Relaxed structures from a DFT study of one Al atom on free-standing graphene with a Stone-Wales defect

They can include metastable forms and reference structures, such as a clean host or a free molecule. Learned potentials proposed many of the starting structures, and made any amorphous part.

A slab (AlC72), relaxed in r2SCAN+rVV10:
73
Lattice="14.7285 0 0 -7.3642 12.7552 0 0 0 14" pbc="T T F"
C 5.468 8.056 5.928
C 6.7 8.72 5.887
C 4.222 8.775 5.928
C 6.634 10.099 5.872
C 4.181 10.174 5.887
C 5.409 10.807 5.871
C 7.958 8.109 6.087
C 3.023 10.958 6.086
C 5.516 6.685 6.183
C 7.996 6.703 6.215
C 3.011 8.132 6.184
C 9.134 8.914 6.241
C 1.786 10.288 6.215
C 7.713 10.949 6.163
C 5.605 12.166 6.163
C 3.132 12.379 6.241
C 11.786 0.283 6.311
C 6.769 6.001 6.27
C 1.792 8.874 6.27
C -5.669 10.36 6.312
C 7.051 12.236 6.32
C 9.257 0.346 6.385
C 9.268 4.588 6.448
C 4.3 6.041 6.446
C 9.234 6.009 6.364
C 3.06 6.756 6.446
C 10.43 6.758 6.425
C -4.349 8.201 6.385
C -0.681 10.333 6.448
C 0.567 11.013 6.364
C 0.617 12.423 6.425
C 11.813 1.712 6.513
C 9.291 1.756 6.471
C 10.552 2.439 6.504
C 8.046 2.475 6.531
C 8.036 3.89 6.483
C 10.511 3.873 6.527
C 6.797 4.603 6.47
C -1.9 8.218 6.532
C 0.567 8.2 6.471
C -3.145 8.936 6.472
C -0.67 8.916 6.483
C -3.185 10.37 6.504
C -4.445 11.098 6.513
C -1.922 11.052 6.527
C 6.747 0.382 6.565
C 6.798 1.794 6.614
C 11.717 4.604 6.614
C -3.063 6.046 6.566
C -1.866 6.796 6.615
C -1.892 12.461 6.614
C 0.332 0.599 6.734
C 13.053 2.442 6.725
C 5.578 2.518 6.746
C 5.573 3.93 6.663
C 4.349 4.67 6.726
C -0.629 6.101 6.747
C 1.849 6.113 6.726
C 0.597 6.803 6.663
C -4.432 12.537 6.724
C 4.234 0.431 6.767
C -1.764 3.894 6.768
C 1.767 0.648 6.905
C 4.341 1.848 6.893
C -0.343 1.866 6.905
C -0.591 4.696 6.894
C 3.14 4.031 7.001
C 1.9 4.747 7.001
C 3.177 2.631 7.094
C 0.669 4.079 7.094
C 1.961 2.003 7.167
C 0.734 2.712 7.167
Al 6.313 10.959 8.129

A slab (AlC72, net moment 1 μB), relaxed in r2SCAN+rVV10:
73
Lattice="14.7285 0 0 -7.3642 12.7552 0 0 0 14" pbc="T T F"
C 5.467 8.033 5.914
C 6.7 8.697 5.876
C 4.221 8.753 5.916
C 6.634 10.077 5.867
C 4.179 10.153 5.877
C 5.407 10.785 5.868
C 7.958 8.086 6.078
C 3.021 10.936 6.081
C 5.515 6.662 6.169
C 7.996 6.678 6.205
C 3.009 8.109 6.171
C 9.133 8.889 6.24
C 1.783 10.265 6.21
C 7.711 10.925 6.169
C 5.603 12.142 6.17
C 3.129 12.355 6.242
C 11.784 0.26 6.318
C 6.768 5.977 6.258
C 1.789 8.852 6.262
C -5.67 10.337 6.318
C 7.047 12.209 6.339
C 9.255 0.322 6.388
C 9.268 4.564 6.446
C 4.299 6.017 6.432
C 9.233 5.985 6.359
C 3.059 6.733 6.433
C 10.428 6.734 6.425
C -4.352 8.177 6.387
C 0.564 10.99 6.364
C 0.615 12.4 6.427
C 9.29 1.732 6.475
C 11.811 1.687 6.522
C 10.551 2.415 6.509
C 8.046 2.452 6.531
C 10.51 3.849 6.529
C 8.035 3.866 6.479
C 6.797 4.579 6.461
C -1.902 8.195 6.534
C 0.564 8.178 6.466
C -3.147 8.913 6.476
C -0.673 8.893 6.483
C -3.187 10.346 6.511
C -0.684 10.31 6.451
C -1.924 11.028 6.533
C -4.447 11.074 6.523
C 6.746 0.359 6.57
C 6.798 1.771 6.616
C 11.717 4.582 6.618
C -3.065 6.023 6.568
C -1.868 6.774 6.617
C -1.892 12.439 6.62
C 13.051 2.419 6.736
C 5.579 2.495 6.746
C 5.572 3.906 6.656
C 4.347 4.647 6.715
C -0.631 6.081 6.747
C 1.848 6.09 6.717
C 0.595 6.781 6.658
C -4.433 12.513 6.737
C 4.234 0.409 6.775
C 0.33 0.574 6.755
C -1.765 3.872 6.774
C 1.767 0.624 6.919
C -0.345 1.844 6.919
C 4.341 1.825 6.897
C -0.592 4.673 6.897
C 3.14 4.008 6.995
C 1.899 4.725 6.995
C 3.178 2.608 7.094
C 0.667 4.057 7.094
C 1.961 1.981 7.171
C 0.732 2.69 7.171
Al 6.309 10.93 8.133

A slab (AlC72, net moment 1 μB), relaxed in r2SCAN+rVV10:
73
Lattice="14.7285 0 0 -7.3642 12.7552 0 0 0 14" pbc="T T F"
C 5.463 8.072 5.848
C 6.696 8.737 5.849
C 4.215 8.793 5.848
C 4.174 10.193 5.849
C 6.628 10.116 5.877
C 5.403 10.824 5.877
C 5.509 6.696 6.075
C 3.001 8.144 6.075
C 7.952 8.123 6.056
C 3.015 10.973 6.056
C 6.762 6.011 6.182
C 7.99 6.713 6.162
C 1.781 8.887 6.182
C 9.125 8.924 6.241
C 1.775 10.301 6.162
C 7.702 10.958 6.205
C 5.595 12.175 6.205
C 3.122 12.389 6.241
C 11.776 0.293 6.338
C 4.29 6.048 6.315
C 9.225 6.02 6.329
C 3.049 6.764 6.315
C -5.678 10.37 6.338
C 0.557 11.024 6.329
C 9.248 0.356 6.377
C 8.028 3.9 6.43
C 6.79 4.612 6.385
C 9.26 4.599 6.415
C 10.42 6.769 6.406
C -4.359 8.212 6.377
C 0.556 8.211 6.385
C -0.68 8.928 6.43
C -0.691 10.344 6.415
C 7.036 12.238 6.392
C 0.608 12.434 6.406
C 6.739 0.393 6.543
C 11.803 1.72 6.536
C 9.282 1.767 6.461
C 10.543 2.449 6.506
C 8.038 2.486 6.496
C 10.502 3.884 6.515
C -3.073 6.057 6.543
C -1.91 8.23 6.496
C -3.155 8.947 6.461
C -3.194 10.381 6.506
C -4.455 11.107 6.536
C -1.931 11.062 6.515
C 6.79 1.806 6.574
C 5.564 3.94 6.565
C 11.708 4.617 6.601
C 4.338 4.679 6.603
C 1.84 6.122 6.603
C -1.875 6.809 6.574
C 0.587 6.813 6.565
C -1.9 12.473 6.601
C 5.571 2.53 6.681
C 13.043 2.454 6.745
C -0.637 6.115 6.681
C -4.44 12.548 6.745
C 4.227 0.444 6.756
C 0.32 0.605 6.797
C 4.334 1.862 6.845
C -1.773 3.908 6.756
C -0.598 4.709 6.845
C 1.761 0.659 6.933
C -0.353 1.88 6.933
C 3.132 4.044 6.893
C 1.893 4.76 6.893
C 3.172 2.648 7.028
C 0.664 4.096 7.028
C 1.958 2.022 7.143
C 0.729 2.732 7.143
Al 6.277 10.922 8.152

A slab (AlC72, net moment 1 μB), relaxed in r2SCAN+rVV10:
73
Lattice="14.7285 0 0 -7.3642 12.7552 0 0 0 14" pbc="T T F"
C 1.242 0.061 5.812
C 7.969 11.672 5.827
Al 14.028 0.434 6.009
C 2.068 0.581 6.822
C 7.907 10.673 6.796
C 5.327 12.263 6.925
C -0.588 2.006 7.001
C 6.668 10.143 7.228
C 5.416 10.892 7.233
C 11.597 0.32 7.324
C 1.91 1.906 7.293
C 0.638 2.615 7.314
C -5.551 10.201 7.256
C -4.329 11.003 7.317
C -4.253 12.464 7.274
C 11.652 1.775 7.42
C 12.887 2.551 7.37
C 4.295 0.382 7.682
C 10.443 2.472 7.709
C -1.858 3.931 7.718
C 6.706 8.818 7.712
C 9.182 8.838 7.654
C 4.244 10.24 7.692
C -3.122 10.305 7.651
C 3.029 12.395 7.665
C 9.183 0.358 7.829
C 4.294 1.799 7.835
C 9.202 1.773 7.835
C 3.077 2.533 7.777
C 10.428 3.896 7.847
C 0.616 3.956 7.77
C -0.63 4.639 7.842
C 7.951 8.133 7.79
C -4.32 8.155 7.823
C -3.107 8.882 7.801
C -1.883 11.003 7.801
C 3.03 10.977 7.775
C -1.861 12.416 7.832
C 6.732 0.365 7.939
C 11.644 4.621 7.859
C -3.09 6.038 7.946
C 10.412 6.74 7.938
C -1.88 8.176 7.943
C 4.26 8.849 7.944
C -0.657 10.293 7.932
C 0.577 10.995 7.949
C 0.59 12.409 7.924
C 6.744 1.78 7.991
C 5.515 2.492 8.016
C 7.977 2.483 7.973
C 3.061 3.927 8.023
C 7.971 3.899 8.026
C 1.83 4.64 8.009
C 9.201 4.602 7.973
C -0.64 6.048 8.002
C 9.192 6.022 7.979
C 7.961 6.73 7.985
C -1.871 6.756 7.978
C 5.491 8.137 7.962
C -0.65 8.878 7.985
C 1.806 10.283 7.954
C 5.514 3.906 8.118
C 6.744 4.608 8.113
C 1.817 6.046 8.133
C 6.737 6.025 8.095
C 5.505 6.734 8.121
C 0.584 6.753 8.089
C 0.577 8.17 8.075
C 3.038 8.159 8.097
C 1.808 8.872 8.058
C 4.284 4.619 8.153
C 4.276 6.035 8.188
C 3.046 6.746 8.176

A slab (AlC72, net moment 1 μB), relaxed in r2SCAN+rVV10:
73
Lattice="14.7285 0 0 -7.3642 12.7552 0 0 0 14" pbc="T T F"
C 1.231 0.043 5.818
C 7.937 11.666 5.822
Al 14.002 0.413 6.009
C 2.064 0.581 6.804
C 7.891 10.678 6.811
C -0.599 2.012 6.96
C 5.323 12.267 6.975
C 1.905 1.912 7.253
C 0.631 2.621 7.267
C 12.879 2.555 7.349
C -5.561 10.208 7.263
C 6.66 10.151 7.267
C 5.41 10.899 7.284
C -4.337 11.008 7.313
C -4.256 12.468 7.259
C 11.591 0.324 7.359
C 11.646 1.78 7.429
C -3.129 10.31 7.647
C 4.291 0.388 7.663
C 3.072 2.541 7.737
C 10.437 2.478 7.718
C -1.864 3.937 7.692
C 0.61 3.962 7.725
C 6.7 8.826 7.749
C 9.174 8.846 7.667
C 4.238 10.247 7.741
C 3.023 12.402 7.704
C 4.288 1.806 7.806
C 9.196 1.779 7.85
C 10.422 3.902 7.847
C -0.636 4.645 7.805
C 11.638 4.627 7.847
C 7.945 8.14 7.814
C -4.327 8.161 7.826
C -3.114 8.888 7.798
C -1.89 11.009 7.799
C 3.024 10.984 7.819
C -1.867 12.422 7.826
C 6.725 0.371 7.941
C 9.176 0.364 7.854
C -3.096 6.043 7.935
C 10.406 6.746 7.939
C -1.886 8.181 7.934
C -0.664 10.299 7.937
C 0.583 12.415 7.941
C 6.737 1.786 7.986
C 5.508 2.499 7.996
C 7.971 2.489 7.977
C 3.055 3.934 7.984
C 7.965 3.905 8.028
C 1.823 4.645 7.968
C 9.195 4.608 7.976
C 9.186 6.028 7.986
C -0.646 6.054 7.974
C 7.955 6.736 8
C -1.877 6.762 7.961
C 5.485 8.144 7.995
C -0.657 8.883 7.983
C 4.253 8.854 7.981
C 1.798 10.289 7.985
C 0.57 11.001 7.969
C 5.507 3.912 8.101
C 4.277 4.625 8.129
C 6.738 4.614 8.111
C 1.81 6.05 8.108
C 6.73 6.031 8.105
C 5.498 6.739 8.135
C 0.577 6.758 8.068
C 0.57 8.175 8.072
C 3.03 8.163 8.115
C 1.8 8.877 8.075
C 4.269 6.039 8.182
C 3.038 6.749 8.171

A slab (C72), relaxed in r2SCAN+rVV10:
72
Lattice="14.7285 0 0 -7.3642 12.7552 0 0 0 14" pbc="T T F"
C 6.643 10.084 6.389
C 5.409 10.797 6.389
C 5.471 8.046 6.548
C 6.701 8.713 6.459
C 4.23 8.762 6.548
C 4.193 10.161 6.459
C 7.958 8.093 6.636
C 3.027 10.94 6.636
C 7.725 10.92 6.605
C 5.591 12.152 6.605
C 9.133 8.887 6.746
C 3.127 12.355 6.746
C 11.796 0.255 6.782
C 5.518 6.675 6.796
C 7.995 6.682 6.774
C 3.019 8.117 6.796
C -5.68 10.345 6.782
C 1.787 10.266 6.774
C 7.052 12.218 6.76
C 9.255 0.323 6.891
C 6.77 5.983 6.853
C 9.232 5.988 6.895
C 10.429 6.737 6.939
C -4.35 8.178 6.891
C 1.794 8.856 6.853
C 0.567 10.99 6.895
C 0.617 12.402 6.939
C 9.287 1.735 6.972
C 11.809 1.689 6.99
C 10.551 2.415 6.997
C 8.046 2.452 7.046
C 10.509 3.849 7.03
C 8.034 3.868 7.016
C 6.798 4.582 7.027
C 9.266 4.566 6.973
C 4.302 6.025 7.044
C 3.064 6.74 7.044
C -1.902 8.196 7.046
C 0.567 8.18 7.028
C -3.144 8.912 6.972
C -0.67 8.893 7.016
C -3.186 10.346 6.997
C -0.682 10.309 6.973
C -1.923 11.027 7.03
C -4.444 11.073 6.99
C 6.747 0.36 7.07
C 6.797 1.771 7.126
C 11.715 4.583 7.112
C -3.064 6.024 7.07
C -1.867 6.773 7.126
C -1.891 12.438 7.112
C 0.313 0.545 7.199
C 13.044 2.416 7.2
C 5.571 3.906 7.207
C 0.594 6.779 7.207
C -4.432 12.506 7.2
C 4.236 0.406 7.254
C 5.578 2.494 7.262
C -1.769 3.873 7.254
C 4.346 4.645 7.28
C -0.632 6.079 7.262
C 1.847 6.088 7.28
C 1.772 0.61 7.369
C -0.361 1.841 7.369
C 4.337 1.819 7.386
C -0.595 4.667 7.386
C 3.134 3.997 7.513
C 1.892 4.714 7.513
C 1.952 1.96 7.611
C 3.17 2.596 7.571
C 0.719 2.672 7.611
C 0.661 4.045 7.571
